Relaxed point defects in Ba2ZnB2O6 (C2/m)

Each is one defect in a periodic cell, named by the atoms that it adds and removes. Nearby atoms may have rearranged, and its site needn't be the most stable one. Unless it was free, the lattice is the bulk crystal's, which may come from another functional.

La in place of one Ba atom (B12Ba11LaO36Zn6, charge +1), loosely relaxed in r2SCAN:
66
Lattice="-3.5066 0 9.1013 6.0122 -7.8167 0.0003 6.0122 7.8167 0.0003" pbc="T T T"
O 10.036 -0.004 0.4
O 4.043 -2.484 0.45
O 4.044 2.474 0.452
B 7.254 -2.593 0.738
B 7.254 2.576 0.735
La 4.477 -0.003 0.845
B 1.349 -0.007 0.86
Ba 4.396 -5.193 0.993
Ba 4.401 5.184 0.986
O 6.783 -1.376 1.275
O 6.783 1.36 1.272
O 6.922 -3.794 1.36
O 0.885 -1.213 1.367
O 0.877 1.199 1.362
O 6.924 3.775 1.359
Zn 1.866 -2.621 2.506
Zn 7.804 -0.009 2.485
Zn 1.865 2.597 2.509
O 3.243 -1.194 3.134
O 3.24 1.171 3.127
O 9.101 -1.43 3.241
O 9.095 1.417 3.24
O 3.172 -4.005 3.301
O 3.168 3.99 3.301
Ba 5.607 -2.618 3.396
Ba -0.474 -0.003 3.365
Ba 5.6 2.606 3.39
B 2.859 -0.01 3.75
B 2.781 -5.203 3.879
B 2.783 5.191 3.879
O 6.411 -5.234 4.022
O 6.377 -0.007 3.983
O 6.413 5.218 4.02
O 2.145 -0.009 4.945
O 2.117 -5.208 5.098
O 2.124 5.193 5.1
B 5.705 -5.225 5.215
B 5.697 -0.008 5.19
B 5.71 5.21 5.214
Ba 8.878 -0.01 5.649
Ba 2.918 -2.602 5.684
Ba 2.908 2.579 5.695
O 5.336 -4.027 5.809
O -0.661 -1.407 5.822
O 5.356 -1.209 5.798
O 5.346 1.193 5.79
O -0.667 1.39 5.818
O 5.337 4.014 5.809
Zn 0.669 -0.005 6.48
Zn 6.657 -2.624 6.573
Zn 6.65 2.605 6.567
O 7.65 -1.215 7.744
O 7.635 1.2 7.741
O 1.545 -3.752 7.755
O 1.599 -1.329 7.781
O 1.596 1.314 7.783
O 1.547 3.739 7.76
Ba 4.118 -5.222 8.112
Ba 4.197 0.005 8.07
Ba 4.112 5.203 8.122
B 7.269 -0.009 8.348
B 1.227 -2.55 8.362
B 1.228 2.536 8.364
O 4.527 -2.603 8.714
O 4.528 2.588 8.71
O -1.219 -0.007 8.943

La in place of one Ba atom (B12Ba11LaO36Zn6, charge -1), loosely relaxed in r2SCAN:
66
Lattice="-3.5066 0 9.1013 6.0122 -7.8167 0.0003 6.0122 7.8167 0.0003" pbc="T T T"
O 10.115 -0.063 0.399
O 4.029 2.494 0.399
O 4.15 -2.429 0.486
B 7.313 -2.555 0.701
Ba 4.49 -5.222 0.898
B 1.391 0.013 0.898
La 4.508 0.051 0.886
B 7.165 2.607 0.949
Ba 4.426 5.145 1.025
O 6.964 -3.759 1.301
O 6.863 -1.343 1.268
O 0.909 -1.204 1.39
O 0.893 1.202 1.402
O 6.659 1.379 1.417
O 6.767 3.797 1.543
Zn 1.87 2.596 2.432
Zn 7.794 -0.011 2.502
Zn 1.839 -2.586 2.563
O 3.216 1.153 2.961
O 3.207 -3.993 3.148
O 9.108 1.421 3.122
O 9.144 -1.438 3.23
O 3.289 -1.196 3.191
O 3.117 3.984 3.218
Ba 5.61 -2.656 3.34
Ba -0.488 0.009 3.353
B 2.826 0.026 3.687
Ba 5.646 2.583 3.698
B 2.908 -5.186 3.799
B 2.748 5.179 3.821
O 6.28 -5.211 3.919
O 6.375 -0.04 4.043
O 0.404 -2.586 4.14
O 1.906 0.058 4.725
O 7.992 -2.625 4.962
O 2.462 -5.171 5.084
B 5.453 -0.167 5.095
B 5.655 -5.203 5.163
B 5.532 5.313 5.222
O 4.495 0.747 5.349
Ba 8.76 0.002 5.646
Ba 2.727 2.602 5.573
O 4.8 4.251 5.645
Ba 2.889 -2.565 5.672
O 5.339 -4.012 5.779
O -0.647 1.421 5.798
O -0.669 -1.289 5.883
O 5.428 -1.322 5.862
Zn 0.704 0.032 6.462
Zn 6.694 -2.646 6.587
Zn 6.655 2.423 6.76
O 1.727 -3.666 7.826
O 7.733 -1.354 7.794
O 1.667 -1.259 7.787
O 1.652 1.331 7.779
O 1.597 3.741 7.751
O 2.198 -6.857 8.034
Ba 4.334 0.11 8.036
Ba 4.179 -5.207 8.058
Ba 4.219 5.192 8.157
B 1.258 2.544 8.345
B 1.35 -2.481 8.402
B 7.511 -0.136 8.461
O 4.59 -2.54 8.686
O -1.13 -0.001 9.034
O 4.514 2.628 9

La in place of one Ba atom (B12Ba11LaO36Zn6, atomic moments summing to 0.6 μB), relaxed in r2SCAN:
66
Lattice="-3.5066 0 9.1013 6.0122 -7.8167 0.0003 6.0122 7.8167 0.0003" pbc="T T T"
O 10.1 -0.028 0.422
O 4.033 2.481 0.427
O 4.094 -2.464 0.453
B 7.285 -2.577 0.718
B 1.373 0.003 0.865
La 4.497 0.027 0.854
B 7.197 2.589 0.86
Ba 4.428 -5.199 0.965
Ba 4.422 5.155 1.013
O 6.942 -3.781 1.326
O 6.807 -1.366 1.265
O 0.878 1.203 1.35
O 0.916 -1.206 1.381
O 6.702 1.364 1.356
O 6.836 3.787 1.464
Zn 1.85 -2.604 2.544
Zn 7.771 -0.021 2.505
Zn 1.863 2.594 2.453
O 3.214 1.16 3.017
O 9.117 -1.435 3.219
O 3.288 -1.195 3.151
O 9.075 1.424 3.213
O 3.18 -3.996 3.261
O 3.142 3.986 3.253
Ba 5.615 -2.643 3.365
Ba -0.483 -0.005 3.353
Ba 5.61 2.593 3.552
B 2.834 0.005 3.693
B 2.77 5.184 3.842
B 2.828 -5.192 3.874
O 6.338 -5.231 3.95
O 6.388 -0.045 4.027
O 6.413 5.237 4.067
O 2.016 0.02 4.812
O 2.071 5.193 5.034
O 2.279 -5.178 5.144
B 5.536 -0.115 5.13
B 5.678 -5.222 5.174
B 5.616 5.261 5.211
O 4.802 0.947 5.536
Ba 8.836 -0.029 5.639
Ba 2.799 2.591 5.632
Ba 2.914 -2.545 5.674
O 5.08 4.117 5.736
O 5.344 -4.031 5.785
O -0.675 -1.34 5.836
O 5.395 -1.312 5.827
O -0.667 1.398 5.789
Zn 0.674 0.011 6.468
Zn 6.687 -2.641 6.583
Zn 6.787 2.616 6.698
O 1.698 -3.694 7.798
O 1.635 -1.285 7.781
O 7.704 -1.278 7.785
O 1.614 1.326 7.777
O 1.573 3.746 7.764
O 7.921 1.109 7.875
Ba 4.17 -5.209 8.084
Ba 4.276 0.056 8.072
Ba 4.175 5.177 8.138
B 1.308 -2.505 8.383
B 7.408 -0.062 8.418
B 1.24 2.543 8.356
O 4.576 -2.568 8.711
O 4.515 2.601 8.881
O -1.181 -0.004 8.965
